Relaxed structures from a DFT study of Ta on Al's site in GaAl7N8 (Cm)

They can include metastable forms and reference structures, such as a clean host or a free molecule. Learned potentials proposed many of the starting structures, and made any amorphous part.

A periodic cell (Al27Ga4N32Ta, charge +2), relaxed in r2SCAN:
64
Lattice="-5.0094 -6.2314 -5.3961 5.0094 -6.2314 5.3961 -5.0098 -6.2314 5.3975" pbc="T T T"
Al -5.048 -7.836 -2.724
Al -2.501 -9.415 -1.781
N -4.382 -9.34 -1.839
N -4.417 -6.23 -1.8
Ta -2.466 -6.23 -1.801
N -6.912 -12.462 0.016
N -6.967 -9.331 -0.004
Ga -5.017 -9.341 -0.001
N -1.904 -9.342 0.003
N -1.903 -3.118 0.003
N -1.941 -6.23 0.061
Al -7.527 -10.89 0.841
N -4.393 -10.933 0.912
Al -2.502 -10.909 0.895
N 0.614 -10.873 0.924
N -4.392 -7.752 0.924
N 0.613 -7.831 0.932
N 0.613 -4.63 0.932
N 0.614 -1.588 0.924
Al -2.513 -7.84 0.96
Al -2.513 -4.619 0.961
N -6.889 -14.07 2.677
Al -4.938 -14.052 2.684
N -1.918 -14.019 2.701
N -6.889 -10.853 2.677
Al -4.938 -10.871 2.684
N -1.918 -10.903 2.701
Al -0.039 -10.856 2.672
Al -5.004 -7.778 2.711
N -1.893 -7.794 2.722
Al 0.003 -7.783 2.713
N -1.893 -4.666 2.722
Al 0.003 -4.678 2.713
N -4.415 -15.585 3.602
Al -2.513 -15.577 3.601
N -4.438 -12.462 3.555
Al -2.507 -12.461 3.594
N 0.627 -9.352 3.557
N -4.415 -9.338 3.602
Al -2.513 -9.346 3.601
Al 2.509 -9.276 3.615
N -4.376 -6.23 3.562
Al -2.487 -6.23 3.601
N 0.594 -6.23 3.6
Al 2.494 -6.23 3.591
Al -5.007 -15.577 5.398
Ga -4.933 -12.462 5.435
N -1.924 -12.461 5.395
N -1.957 -9.36 5.392
Ga -0.007 -9.351 5.395
Al -5.006 -9.346 5.398
Al 0.009 -6.23 5.394
N 3.049 -6.23 5.39
Ga 4.997 -6.23 5.387
Al -0.039 -12.462 5.456
Al -2.517 -7.802 6.237
Al -2.502 -14.019 6.31
Al -2.502 -10.904 6.31
N 0.617 -10.941 6.32
N 0.616 -7.759 6.308
Al 2.508 -7.783 6.291
N -1.891 -14.004 8.094
N -1.891 -10.919 8.094
Al 0.006 -10.914 8.107

A periodic cell (Al27Ga4N32Ta, atomic moments summing to 1.4 μB), relaxed in r2SCAN:
64
Lattice="-5.0094 -6.2314 -5.3961 5.0094 -6.2314 5.3961 -5.0098 -6.2314 5.3975" pbc="T T T"
Al -5.012 -7.781 -2.69
Al -2.506 -9.405 -1.806
N -4.39 -9.344 -1.837
N -4.472 -6.23 -1.786
Ta -2.251 -6.23 -1.822
N -6.921 -12.462 0.022
Al -5.009 -12.462 0.007
N -6.961 -9.316 -0.024
Ga -5.017 -9.341 -0.004
N -1.91 -9.335 0
Al -0.002 -9.337 0.002
N -1.91 -3.126 0
Al -0.002 -3.123 0.002
Ga 0.011 -6.23 0.067
N -1.932 -6.23 0.221
Al -7.537 -10.866 0.854
N -4.377 -10.932 0.9
Al -2.493 -10.904 0.895
N 0.596 -10.868 0.918
N -4.414 -7.761 0.939
N 0.625 -7.832 0.936
N 0.625 -4.628 0.937
N 0.596 -1.592 0.918
Al -2.529 -7.82 0.968
Al -2.529 -4.641 0.967
N -6.85 -14.218 2.579
N -6.851 -10.705 2.579
Al -4.977 -14.075 2.668
N -1.92 -14.016 2.694
N -1.921 -10.907 2.694
Al -0.002 -10.91 2.707
Al -4.977 -10.848 2.667
Al -5.014 -7.777 2.717
N -1.896 -7.805 2.738
Al -0.004 -7.795 2.709
N -1.897 -4.655 2.738
Al -0.004 -4.665 2.709
N -4.404 -15.592 3.607
Al -2.51 -15.565 3.596
N -4.485 -12.461 3.556
Al -2.522 -12.461 3.595
Al -2.51 -9.358 3.595
N -4.404 -9.331 3.607
N 0.619 -9.348 3.559
Al 2.504 -9.287 3.59
N -4.376 -6.23 3.567
Al -2.485 -6.23 3.606
N 0.58 -6.23 3.597
Al 2.483 -6.23 3.598
N -1.925 -12.461 5.395
Al -0.003 -12.461 5.404
N -1.952 -9.375 5.372
Ga -0.008 -9.351 5.392
N 3.056 -6.23 5.39
Ga 5.004 -6.23 5.395
Al -2.497 -14.014 6.309
Al -2.497 -10.909 6.309
N 0.596 -10.93 6.335
Al -2.528 -7.826 6.25
N 0.632 -7.76 6.296
Al 2.516 -7.787 6.291
N -1.899 -13.981 8.102
N -1.899 -10.942 8.102
Al -0.005 -10.915 8.114

A periodic cell (Al27Ga4N32Ta, charge -2), relaxed in r2SCAN:
64
Lattice="-5.0094 -6.2314 -5.3961 5.0094 -6.2314 5.3961 -5.0098 -6.2314 5.3975" pbc="T T T"
Al -4.976 -7.799 -2.715
N -4.508 -6.24 -1.866
N -4.379 -9.362 -1.848
Al -2.498 -9.369 -1.814
Al -7.511 -9.344 -1.807
Al -2.497 -3.11 -1.813
Ta -2.075 -6.239 -1.556
N -6.978 -9.352 -0.031
Ga -5.048 -9.395 -0.021
N -1.926 -9.347 0.002
Al -0.005 -9.264 0
Al -4.768 -6.239 0.021
Al -0.004 -3.214 0
N -1.926 -3.132 0.002
N -2.758 -6.239 0.244
N -4.384 -10.95 0.887
Al -7.54 -10.894 0.866
Al -2.502 -10.915 0.901
N 0.597 -10.856 0.88
N 0.702 -7.815 0.946
N 0.702 -4.663 0.946
N 0.596 -1.622 0.879
N -4.516 -7.9 0.995
Al -2.619 -7.878 0.982
Al -2.619 -4.6 0.983
N -6.848 -14.154 2.586
N -6.848 -10.788 2.586
N -1.86 -14.075 2.667
Al -4.953 -14.044 2.702
Al -4.953 -10.897 2.703
N -1.86 -10.866 2.667
Al 0.033 -10.912 2.681
Al -5.042 -7.819 2.743
N -1.882 -7.81 2.711
Al 0.026 -7.791 2.672
N -1.882 -4.668 2.712
Al 0.026 -4.689 2.672
N -4.179 -12.471 3.343
N 0.63 -9.348 3.549
N -4.381 -6.239 3.547
N -4.392 -15.587 3.617
Al -2.34 -12.471 3.573
N -4.392 -9.353 3.616
Al -2.501 -9.366 3.589
Al -2.484 -6.24 3.573
N 0.577 -6.24 3.605
Al 2.475 -6.24 3.609
Ga -4.995 -12.471 5.233
N -1.804 -12.47 5.4
N -1.969 -9.356 5.365
Ga -0.039 -9.313 5.375
Ga -5.009 -6.238 5.394
N -1.918 -6.239 5.385
Al -0.004 -6.239 5.404
N 3.06 -6.239 5.397
Al -2.436 -14.001 6.298
Al -2.436 -10.939 6.299
Al -2.53 -7.815 6.262
N 0.626 -7.758 6.284
Al 2.508 -7.795 6.297
N 0.494 -10.809 6.391
N -1.91 -14.002 8.137
N -1.909 -10.939 8.137
Al -0.033 -10.89 8.14

A periodic cell (Al27Ga4N32Ta, charge -2, atomic moments summing to 1.2 μB), relaxed in r2SCAN:
64
Lattice="-5.0094 -6.2314 -5.3961 5.0094 -6.2314 5.3961 -5.0098 -6.2314 5.3975" pbc="T T T"
Al -4.953 -7.826 -2.724
N -4.523 -6.239 -1.871
N -4.388 -9.387 -1.835
Al -2.514 -9.407 -1.798
Ta -2.141 -6.239 -1.703
Al -5.019 -12.471 0.017
Ga -5.054 -9.399 -0.002
N -6.987 -9.338 -0.032
N -1.924 -9.345 0.007
Al -0.005 -9.283 -0.006
Al -4.736 -6.239 0.046
Al -0.004 -3.195 -0.005
N -1.924 -3.134 0.007
N -2.7 -6.239 0.211
N -4.395 -10.96 0.91
Al -7.539 -10.88 0.856
Al -2.506 -10.916 0.92
N 0.605 -10.857 0.871
N 0.655 -7.793 0.919
N 0.655 -4.685 0.919
N 0.604 -1.621 0.872
N -4.498 -7.901 0.997
Al -2.616 -7.867 0.983
Al -2.616 -4.611 0.984
N -6.91 -14.203 2.597
N -6.91 -10.737 2.596
N -1.813 -14.097 2.658
Al -4.968 -13.935 2.735
Al -4.968 -11.006 2.735
Al 0.057 -10.884 2.672
N -1.812 -10.844 2.658
Al -5.049 -7.835 2.74
N -1.901 -7.809 2.723
Al 0.002 -7.78 2.669
N -1.901 -4.669 2.723
Al 0.002 -4.698 2.67
N -3.971 -12.471 3.411
N -4.397 -6.239 3.546
N -4.414 -15.556 3.608
Al -2.516 -15.561 3.584
Al -2.178 -12.47 3.586
N -4.413 -9.385 3.609
Al -2.515 -9.381 3.584
N 0.621 -9.323 3.561
Al 2.496 -9.302 3.599
Al -2.501 -6.24 3.582
N 0.567 -6.239 3.607
Al 2.466 -6.24 3.612
Ga -4.957 -12.471 5.139
N -1.752 -12.47 5.435
N -1.978 -9.371 5.364
Ga -0.045 -9.309 5.394
N -1.923 -6.239 5.396
N 3.052 -6.24 5.403
Ga 5.002 -6.239 5.391
Al -2.454 -13.988 6.293
Al -2.455 -10.953 6.293
Al -2.53 -7.829 6.253
N 0.615 -7.75 6.306
Al 2.504 -7.795 6.317
N 0.511 -10.808 6.394
N -1.922 -13.992 8.13
N -1.922 -10.949 8.13
Al -0.04 -10.875 8.136

A periodic cell (Al27Ga4N32Ta, charge -4), relaxed in r2SCAN:
64
Lattice="-5.0094 -6.2314 -5.3961 5.0094 -6.2314 5.3961 -5.0098 -6.2314 5.3975" pbc="T T T"
Al -4.908 -7.853 -2.747
N -4.695 -6.23 -1.867
N -4.41 -9.404 -1.797
Al -2.538 -9.401 -1.794
Ta -2.026 -6.231 -1.736
N -1.979 -12.461 0.017
Ga -5.063 -9.406 0.036
N -6.995 -9.316 -0.044
N -1.943 -9.343 0.004
N -1.943 -3.118 0.003
Al -5.047 -12.462 0.09
Al -4.719 -6.23 0.057
N -2.707 -6.231 0.169
Al -7.578 -10.855 0.836
N 0.57 -10.831 0.82
N 0.57 -1.629 0.818
N -4.395 -10.953 0.95
Al -2.516 -10.902 0.94
N -4.482 -7.894 1.008
Al -2.6 -7.848 0.96
N 0.67 -7.797 0.973
N 0.672 -4.661 0.974
Al -2.599 -4.613 0.96
N -7.066 -14.226 2.565
N -1.762 -14.137 2.628
N -1.763 -10.786 2.628
Al 0.098 -10.84 2.649
N -7.054 -10.695 2.564
Al -5.053 -7.845 2.745
N -1.912 -7.791 2.719
Al -0.009 -7.764 2.695
N -1.912 -4.669 2.718
Al -0.009 -4.696 2.696
Al -4.981 -13.783 2.815
Al -4.986 -11.138 2.814
N -3.741 -12.461 3.512
N -4.409 -6.23 3.533
N -4.418 -15.531 3.59
Al -2.529 -15.533 3.567
Al -1.954 -12.462 3.609
N -4.418 -9.392 3.591
Al -2.53 -9.39 3.567
N 0.6 -9.289 3.597
Al 2.473 -9.292 3.601
Al -2.516 -6.23 3.576
Al 2.45 -6.23 3.629
N 0.548 -6.23 3.651
Ga -4.945 -12.46 5.071
Al -5.041 -15.443 5.36
Al -5.041 -9.48 5.36
N -1.985 -9.376 5.351
Ga -0.052 -9.286 5.431
N -1.953 -6.23 5.388
Ga 4.974 -6.23 5.376
N -1.695 -12.461 5.516
Al -2.569 -7.836 6.231
Al -2.461 -13.972 6.306
Al -2.46 -10.95 6.307
Al 2.496 -7.79 6.336
N 0.616 -7.74 6.346
N 0.528 -10.798 6.404
N -1.923 -13.978 8.149
N -1.923 -10.946 8.15
Al -0.043 -10.847 8.141

A periodic cell (Al27Ga4N32Ta, charge -3, atomic moments summing to 0.6 μB), relaxed in r2SCAN:
64
Lattice="-5.0094 -6.2314 -5.3961 5.0094 -6.2314 5.3961 -5.0098 -6.2314 5.3975" pbc="T T T"
Al -4.962 -7.799 -2.707
N -4.37 -9.363 -1.847
Al -2.477 -9.284 -1.799
N -4.563 -6.239 -1.828
Al -2.478 -3.182 -1.807
Ta -2.205 -6.248 -1.408
N -6.975 -9.354 -0.046
Ga -5.046 -9.413 -0.025
N -1.896 -9.407 0.017
N -1.9 -3.084 0.011
Al -4.789 -6.239 0.066
N -2.814 -6.231 0.377
N -4.372 -10.968 0.887
Al -7.517 -10.911 0.851
Al -2.494 -10.939 0.906
N 0.617 -10.868 0.884
Al -2.607 -7.92 0.945
N 0.615 -1.614 0.883
N -4.524 -7.932 1
N 0.72 -7.828 0.951
N 0.717 -4.654 0.951
Al -2.614 -4.553 0.962
N -6.821 -14.131 2.526
N -6.827 -10.812 2.536
N -1.847 -14.071 2.666
Al -4.966 -14.013 2.705
Al -4.97 -10.934 2.709
N -1.848 -10.874 2.667
Al 0.046 -10.913 2.688
Al -5.044 -7.838 2.744
N -1.874 -7.827 2.693
Al 0.037 -7.797 2.667
N -1.872 -4.651 2.7
Al 0.039 -4.682 2.668
N -4.138 -12.473 3.372
N 0.639 -9.349 3.549
N -4.382 -6.239 3.53
Al -2.481 -6.24 3.525
N -4.387 -15.573 3.617
Al -2.498 -15.568 3.581
Al -2.305 -12.472 3.593
N -4.39 -9.37 3.616
Al -2.5 -9.373 3.575
N 0.585 -6.24 3.596
Al 2.486 -6.238 3.607
Ga -5.014 -12.474 5.222
N -1.968 -9.357 5.346
N -1.91 -6.24 5.334
Al -5.001 -15.503 5.403
N -1.8 -12.47 5.433
Al -5.001 -9.442 5.402
Ga -0.04 -9.297 5.371
Ga -4.996 -6.24 5.388
Al -0.001 -6.241 5.391
N 3.077 -6.242 5.393
Al -2.509 -7.802 6.244
Al -2.426 -14.016 6.314
Al -2.427 -10.925 6.316
Al 2.518 -7.779 6.3
N 0.64 -7.745 6.28
N 0.48 -10.777 6.399
Al -0.039 -10.871 8.144
N -1.908 -14.02 8.153
N -1.912 -10.917 8.156

A periodic cell (Al27Ga4N32Ta, charge -3, atomic moments summing to 1.7 μB), relaxed in r2SCAN:
64
Lattice="-5.0094 -6.2314 -5.3961 5.0094 -6.2314 5.3961 -5.0098 -6.2314 5.3975" pbc="T T T"
Al -4.95 -7.828 -2.717
N -4.385 -9.394 -1.827
Al -2.506 -9.431 -1.78
N -4.612 -6.24 -1.843
Ta -2.182 -6.24 -1.799
Al -5.011 -12.472 0.021
N -1.948 -12.472 0.018
N -6.995 -9.367 -0.022
Ga -5.067 -9.413 0.009
N -1.913 -9.36 0.016
N -1.912 -3.121 0.016
Al -4.744 -6.24 0.058
N -2.732 -6.241 0.162
N -4.376 -10.964 0.91
Al -7.523 -10.95 0.923
Al -2.496 -10.915 0.934
N 0.607 -10.857 0.881
N 0.658 -7.793 0.919
N 0.658 -4.686 0.919
Al -2.612 -4.623 0.95
N 0.607 -1.621 0.881
N -4.499 -7.909 1.001
Al -2.612 -7.858 0.95
N -6.854 -14.312 2.605
N -6.853 -10.631 2.605
N -1.81 -14.113 2.668
Al -4.966 -13.932 2.737
Al -4.966 -11.011 2.738
Al 0.059 -10.883 2.679
N -1.81 -10.829 2.668
Al -5.047 -7.841 2.744
N -1.896 -7.805 2.695
Al 0.005 -7.779 2.665
N -1.896 -4.675 2.695
Al 0.006 -4.701 2.666
N -3.945 -12.472 3.424
N -4.392 -6.24 3.545
N -4.396 -15.564 3.617
Al -2.508 -15.579 3.592
Al -2.141 -12.471 3.6
N -4.396 -9.379 3.617
Al -2.508 -9.364 3.592
N 0.624 -9.317 3.568
Al 2.504 -9.28 3.616
Al -2.494 -6.24 3.558
N 0.578 -6.24 3.605
Al 2.473 -6.24 3.622
Ga -4.988 -12.471 5.113
N -1.894 -6.24 5.336
Al -5.001 -15.521 5.396
Al -5 -9.421 5.396
N -1.985 -9.344 5.374
Ga -0.057 -9.3 5.404
Ga -5.004 -6.239 5.401
N -1.758 -12.471 5.461
Al -2.454 -14.003 6.3
Al -2.454 -10.94 6.3
Al -2.514 -7.761 6.319
Al 2.514 -7.797 6.33
N 0.634 -7.749 6.306
N 0.511 -10.802 6.397
N -1.917 -13.976 8.138
N -1.917 -10.967 8.139
Al -0.037 -10.87 8.14

A periodic cell (Al27Ga4N32Ta, charge -1, atomic moments summing to 0.7 μB), relaxed in r2SCAN:
64
Lattice="-5.0094 -6.2314 -5.3961 5.0094 -6.2314 5.3961 -5.0098 -6.2314 5.3975" pbc="T T T"
Al -4.98 -7.799 -2.709
N -4.375 -9.361 -1.854
N -4.446 -6.24 -1.854
Al -2.495 -9.385 -1.799
Al -7.512 -9.345 -1.801
Ta -2.135 -6.239 -1.594
N -6.982 -9.352 -0.02
Ga -5.049 -9.388 -0.028
N -1.914 -9.335 0.007
Al -4.776 -6.239 0.046
N -1.913 -3.143 0.007
N -2.76 -6.239 0.257
Al -7.528 -10.898 0.868
N -4.374 -10.948 0.868
Al -2.488 -10.915 0.895
N 0.611 -10.864 0.897
N 0.664 -7.802 0.915
N 0.663 -4.677 0.915
N 0.611 -1.613 0.897
N -4.522 -7.901 0.998
Al -2.632 -7.88 1.001
Al -2.633 -4.597 1.002
N -6.834 -14.133 2.621
N -6.834 -10.808 2.622
Al -4.911 -14.052 2.663
N -1.862 -14.066 2.673
Al -4.91 -10.889 2.663
N -1.862 -10.875 2.673
Al 0.029 -10.912 2.687
Al -5.048 -7.814 2.745
N -1.886 -7.812 2.723
Al 0.018 -7.791 2.666
N -1.886 -4.666 2.723
Al 0.018 -4.689 2.667
N -4.204 -12.47 3.353
N 0.634 -9.35 3.542
N -4.399 -15.583 3.614
Al -2.359 -12.47 3.576
N -4.399 -9.358 3.614
Al -2.503 -9.365 3.595
Al 2.515 -9.324 3.597
N -4.383 -6.239 3.552
Al -2.485 -6.239 3.583
N 0.579 -6.24 3.59
Al 2.474 -6.24 3.602
Ga -5.002 -12.471 5.231
Al -5.003 -15.529 5.403
N -1.804 -12.47 5.391
Al -5.002 -9.412 5.402
N -1.973 -9.357 5.376
Ga -0.04 -9.321 5.368
Ga -5.004 -6.239 5.395
N -1.907 -6.239 5.398
Al 0.006 -6.239 5.386
N 3.067 -6.239 5.391
Al -2.452 -13.994 6.288
Al -2.452 -10.947 6.288
Al -2.519 -7.812 6.263
N 0.635 -7.761 6.264
Al 2.522 -7.795 6.291
N 0.488 -10.808 6.395
N -1.92 -14.006 8.123
N -1.921 -10.935 8.124
Al -0.04 -10.895 8.142

A periodic cell (Al27Ga4N32Ta, charge -1, atomic moments summing to 1.9 μB), relaxed in r2SCAN:
64
Lattice="-5.0094 -6.2314 -5.3961 5.0094 -6.2314 5.3961 -5.0098 -6.2314 5.3975" pbc="T T T"
Al -4.969 -7.811 -2.712
N -4.393 -9.376 -1.837
Al -2.515 -9.415 -1.807
N -4.478 -6.239 -1.813
Ta -2.17 -6.239 -1.762
Al -5.018 -12.471 0.017
Ga -5.031 -9.366 -0.001
N -6.974 -9.32 -0.028
N -1.922 -9.348 -0.002
Al -4.964 -6.239 0.009
N -1.922 -3.13 -0.002
N -2.024 -6.239 0.273
Al -7.539 -10.874 0.846
N -4.395 -10.944 0.914
Al -2.506 -10.914 0.907
N 0.6 -10.868 0.885
N -4.42 -7.791 0.938
N 0.615 -7.814 0.92
N 0.615 -4.664 0.92
N 0.599 -1.61 0.885
Al -2.541 -7.843 0.982
Al -2.541 -4.636 0.981
N -6.912 -14.221 2.58
N -6.912 -10.719 2.58
N -1.847 -14.06 2.668
Al -5.002 -13.98 2.719
Al -5.003 -10.961 2.719
N -1.847 -10.881 2.668
Al 0.041 -10.899 2.685
Al -5.026 -7.807 2.71
N -1.909 -7.822 2.749
Al -0.015 -7.789 2.691
N -1.909 -4.657 2.748
Al -0.015 -4.69 2.691
N -4.144 -12.471 3.49
N -4.392 -6.239 3.549
N -4.417 -15.576 3.591
Al -2.518 -15.554 3.589
Al -2.319 -12.471 3.579
N -4.417 -9.365 3.591
Al -2.518 -9.387 3.589
N 0.616 -9.334 3.56
Al 2.495 -9.294 3.589
Al -2.498 -6.239 3.596
N 0.57 -6.239 3.603
Al 2.473 -6.239 3.598
Ga -5.017 -12.471 5.3
Al -5.02 -15.551 5.382
N -1.858 -12.47 5.419
Al -5.02 -9.39 5.382
N -1.965 -9.389 5.369
Ga -0.021 -9.344 5.396
N -1.921 -6.239 5.404
N 3.044 -6.239 5.391
Ga 4.995 -6.239 5.385
Al -2.53 -7.835 6.242
Al -2.503 -14.007 6.299
Al -2.503 -10.934 6.3
N 0.589 -10.919 6.335
N 0.615 -7.766 6.31
Al 2.503 -7.796 6.303
N -1.91 -13.989 8.104
N -1.91 -10.951 8.104
Al -0.017 -10.902 8.106

A periodic cell (Al27Ga4N32Ta, charge +1, atomic moments summing to 0.7 μB), relaxed in r2SCAN:
64
Lattice="-5.0094 -6.2314 -5.3961 5.0094 -6.2314 5.3961 -5.0098 -6.2314 5.3975" pbc="T T T"
Al -5.035 -7.802 -2.708
Ta -2.36 -6.228 -1.883
Al -2.508 -9.425 -1.781
N -4.391 -9.342 -1.838
N -4.457 -6.229 -1.8
N -6.916 -12.462 0.029
Al -5.003 -12.462 0.005
N -6.962 -9.325 -0.011
Ga -5.016 -9.338 -0.003
N -1.906 -9.34 0.007
Al 0.002 -9.34 0.004
N -1.906 -3.121 0.007
Al 0.002 -3.12 0.004
N -1.935 -6.232 0.116
Ga 0.033 -6.23 0.056
Al -7.533 -10.874 0.85
N -4.387 -10.93 0.906
Al -2.498 -10.905 0.898
N 0.605 -10.869 0.922
N -4.405 -7.757 0.931
N 0.621 -7.829 0.933
N 0.62 -4.632 0.933
N 0.605 -1.592 0.922
Al -2.522 -7.815 0.953
Al -2.521 -4.647 0.953
N -6.861 -14.163 2.647
N -6.863 -10.76 2.645
Al -4.942 -14.07 2.676
N -1.924 -14.018 2.702
Al -4.942 -10.854 2.676
N -1.925 -10.905 2.702
Al -0.027 -10.888 2.689
Al -5.009 -7.773 2.713
N -1.896 -7.796 2.726
Al -0.002 -7.788 2.708
N -1.896 -4.664 2.725
Al -0.002 -4.672 2.708
N -4.408 -15.594 3.606
Al -2.51 -15.576 3.598
N -4.47 -12.462 3.556
Al -2.516 -12.461 3.601
N -4.409 -9.329 3.605
Al -2.51 -9.347 3.599
N 0.619 -9.348 3.558
Al 2.501 -9.266 3.616
N -4.376 -6.23 3.571
Al -2.486 -6.23 3.605
N 0.585 -6.23 3.601
Al 2.488 -6.23 3.599
N -1.919 -12.461 5.397
Al -0.008 -12.461 5.419
N -1.952 -9.366 5.385
Ga -0.006 -9.354 5.394
N 3.055 -6.23 5.395
Ga 5.003 -6.231 5.396
Al -2.523 -7.817 6.248
Al -2.499 -14.012 6.308
Al -2.499 -10.91 6.308
N 0.604 -10.935 6.328
N 0.623 -7.762 6.302
Al 2.512 -7.786 6.295
N -1.896 -13.989 8.1
N -1.896 -10.934 8.1
Al 0.001 -10.919 8.109

A periodic cell (Al27Ga4N32Ta, charge +2), relaxed in r2SCAN:
64
Lattice="-5.0094 -6.2314 -5.3961 5.0094 -6.2314 5.3961 -5.0098 -6.2314 5.3975" pbc="T T T"
Al -5.012 -7.783 -2.696
N -4.382 -9.342 -1.854
Al -2.485 -9.354 -1.812
N -4.418 -6.226 -1.797
Al -2.53 -6.279 -1.749
N -1.981 -12.456 -0.003
N -1.922 -9.35 0.001
N -6.95 -9.292 -0.03
Ga -4.932 -9.313 -0.023
Al -0.035 -9.305 -0.025
N -1.955 -6.232 0.019
Ga -0.003 -6.226 0.008
N -1.898 -3.11 0.022
Al 0.006 -3.122 0.012
Ta -7.459 -10.908 0.905
N -4.454 -10.939 0.924
Al -2.522 -10.899 0.908
N 0.618 -10.874 0.923
Al -2.497 -7.793 0.914
N 0.617 -7.831 0.922
N -4.392 -7.747 0.928
Al -2.5 -4.667 0.91
N 0.618 -4.64 0.925
N 0.616 -1.583 0.924
N -6.908 -14.009 2.702
Al -5.007 -14.016 2.701
N -1.896 -14.011 2.699
Al -4.94 -10.904 2.742
N -1.918 -10.9 2.697
Al -5.009 -7.79 2.701
N -1.894 -7.805 2.698
Al 0.001 -7.795 2.699
N -1.897 -4.668 2.713
Al 0.005 -4.673 2.696
N -6.891 -10.905 2.767
Al -0.038 -10.904 2.754
Al -2.53 -15.56 3.528
Al -2.501 -6.248 3.528
N -4.42 -15.578 3.601
N -4.385 -12.47 3.566
Al -2.49 -12.465 3.602
N 0.627 -9.351 3.555
N -4.418 -9.338 3.607
Al -2.515 -9.342 3.598
N -4.385 -6.229 3.558
N 0.593 -6.235 3.585
Al 2.495 -6.22 3.58
Al 2.507 -9.295 3.651
N -1.898 -12.452 5.395
Al 0.004 -12.452 5.409
N -1.954 -9.358 5.389
Ga -0.003 -9.357 5.404
N -1.884 -6.286 5.367
Al 0.073 -6.264 5.376
Ga 4.962 -6.285 5.36
Al -2.515 -13.95 6.322
Al -2.502 -10.908 6.302
N 0.622 -10.938 6.325
Al -2.513 -7.852 6.322
N 0.617 -7.765 6.323
Al 2.508 -7.791 6.311
N -1.899 -14.018 8.1
N -1.897 -10.907 8.094
Al -0.003 -10.904 8.093

A periodic cell (Al27Ga4N32Ta, atomic moments summing to 1.4 μB), relaxed in r2SCAN:
64
Lattice="-5.0094 -6.2314 -5.3961 5.0094 -6.2314 5.3961 -5.0098 -6.2314 5.3975" pbc="T T T"
Al -5.013 -7.784 -2.7
N -4.372 -9.344 -1.859
Al -2.482 -9.351 -1.809
N -4.433 -6.232 -1.791
Al -2.539 -6.259 -1.739
N -6.949 -9.155 -0.114
Ga -0.005 -12.45 -0.002
N -1.92 -9.354 -0.005
Ga -5.005 -9.291 -0.038
N -1.96 -6.248 0.042
Ga -0.015 -6.23 0.004
N -1.902 -3.1 0.043
Al -0.002 -3.11 0.008
Ta -7.219 -10.918 0.919
N -4.496 -10.939 0.925
Al -2.541 -10.899 0.901
N 0.594 -10.864 0.916
Al -2.503 -7.809 0.911
N 0.6 -7.814 0.921
N -4.39 -7.747 0.93
Al -2.501 -4.67 0.915
N 0.599 -4.64 0.924
N 0.602 -1.585 0.92
N -6.919 -14.005 2.7
Al -5.017 -14.004 2.698
N -1.893 -13.998 2.678
N -1.916 -10.901 2.69
Al 0.001 -10.9 2.693
Al -5.016 -7.797 2.701
N -1.894 -7.82 2.681
Al -0.003 -7.795 2.695
N -1.909 -4.669 2.719
Al -0.006 -4.672 2.705
Al -4.979 -10.904 2.773
N -6.857 -10.912 2.953
Al -2.543 -15.539 3.536
Al -2.511 -6.271 3.544
N -4.401 -6.235 3.549
N -4.439 -15.57 3.581
N -4.365 -12.475 3.575
Al -2.476 -12.462 3.603
N -4.4 -9.332 3.612
Al -2.503 -9.349 3.599
N 0.612 -9.344 3.57
N 0.609 -6.233 3.573
Al 2.504 -6.227 3.581
Al 2.498 -9.32 3.661
N -1.85 -6.437 5.283
Al -5.005 -15.577 5.394
Al -0.001 -12.452 5.409
N -1.9 -12.43 5.405
N -1.957 -9.382 5.399
Ga -0.012 -9.354 5.408
Al 0.033 -6.287 5.36
N 3.031 -6.22 5.386
Al -2.53 -13.956 6.3
Al -2.518 -10.909 6.308
N 0.62 -10.934 6.323
Al -2.527 -7.845 6.299
N 0.627 -7.771 6.325
Al 2.511 -7.775 6.304
N -1.908 -14.028 8.096
N -1.898 -10.909 8.092
Al -0.003 -10.905 8.094

A periodic cell (Al27Ga4N32Ta, charge -2), relaxed in r2SCAN:
64
Lattice="-5.0094 -6.2314 -5.3961 5.0094 -6.2314 5.3961 -5.0098 -6.2314 5.3975" pbc="T T T"
Al -4.972 -7.808 -2.681
N -4.283 -9.32 -1.846
Al -2.408 -9.346 -1.781
N -4.412 -6.244 -1.79
Al -2.521 -6.244 -1.784
Al -2.481 -3.112 -1.773
Al -4.961 -12.438 -0.017
N -1.793 -9.354 0.002
Al -4.979 -6.275 0.006
N -1.963 -6.23 0.005
Ga -0.034 -6.188 0.016
N -1.898 -3.11 0.024
Al 0.007 -3.109 0.017
Ga -4.997 -9.474 0.068
Ta -7.076 -10.683 0.783
Al -2.364 -10.917 0.924
N 0.576 -10.922 0.948
N -4.303 -7.752 0.91
Al -2.431 -7.825 0.899
Al -2.508 -4.682 0.895
N 0.619 -1.602 0.926
N -4.2 -11.11 1.047
N 0.506 -7.692 1.013
N 0.602 -4.616 0.952
Al -5.004 -7.841 2.64
N -6.902 -13.989 2.691
Al -5.019 -13.99 2.66
N -1.87 -14.015 2.677
Al -4.937 -10.895 2.737
Al 0.041 -10.91 2.702
N -1.899 -7.815 2.72
N -1.919 -4.672 2.692
N -1.85 -10.906 2.759
Al -0.019 -7.768 2.753
Al 0 -4.63 2.777
N -6.834 -10.925 2.862
N -4.527 -15.589 3.428
Al -2.621 -15.548 3.472
N -4.39 -6.257 3.526
N -4.357 -12.487 3.603
Al -2.466 -12.477 3.615
Al -2.489 -9.356 3.615
N -4.384 -9.338 3.629
N 0.64 -9.34 3.572
Al -2.504 -6.258 3.577
N 0.623 -6.214 3.603
Al 2.512 -6.233 3.599
N -2.764 -15.356 5.253
N -1.853 -6.375 5.338
Al -4.747 -15.553 5.383
N -1.884 -12.446 5.422
N -1.948 -9.367 5.419
Ga 0.001 -9.353 5.408
N 3.11 -6.255 5.369
Ga -4.96 -6.229 5.391
Al -2.61 -13.919 6.331
N 0.618 -10.958 6.288
Al -2.518 -10.905 6.316
Al -2.512 -7.808 6.309
N 0.638 -7.766 6.291
Al 2.524 -7.769 6.289
N -1.909 -14.024 8.095
N -1.903 -10.935 8.088
Al -0.021 -10.943 8.054
